Relaxed crystal structures

NiFe2TiO6 (R3), relaxed in PBE:
{"group": "R3", "cell": {"a": 5.039, "c": 13.94}, "sites": [["Ni", "3a", 0, 0, 0.149], ["Fe", "3a", 0, 0, 0.3594], ["Fe", "3a", 0, 0, 0.6421], ["Ti", "3a", 0, 0, 0.849], ["O", "9b", 0.3209, 0.0084, 0.2451], ["O", "9b", 0.6982, 1.0048, 0.7474]]}

Ni2Mn5O12 (P-1), relaxed in PBE:
{"group": "P-1", "cell": {"a": 8.53, "b": 5.71, "c": 5.496, "alpha": 58.7, "beta": 100.98, "gamma": 120.12}, "sites": [["Mn", "1c", 0, 0.5, 0], ["Mn", "2i", 0.3302, 0.0002, 0.0027], ["Mn", "2i", 0.3297, 0.4916, 0.0022], ["Ni", "2i", -0.035, 0.7633, 0.42], ["O", "2i", 0.1012, 0.2257, 0.2387], ["O", "2i", 0.1005, 0.6853, 0.2399], ["O", "2i", 0.7512, 0.705, 0.2159], ["O", "2i", 0.4315, 0.22, 0.2072], ["O", "2i", 0.4352, 0.7269, 0.199], ["O", "2i", 0.7699, 0.2242, 0.2075]]}

NiMn2O4 (Imma), relaxed in PBE:
{"group": "Imma", "cell": {"a": 5.821, "b": 5.936, "c": 8.423}, "sites": [["Mn", "4e", 0, 0.25, 0.1164], ["Ni", "4b", 0, 0, 0.5], ["Mn", "4d", 0.25, 0.25, 0.75], ["O", "8h", 0, 0.9695, 0.2516], ["O", "8i", 0.2622, 0.25, 0.9764]]}
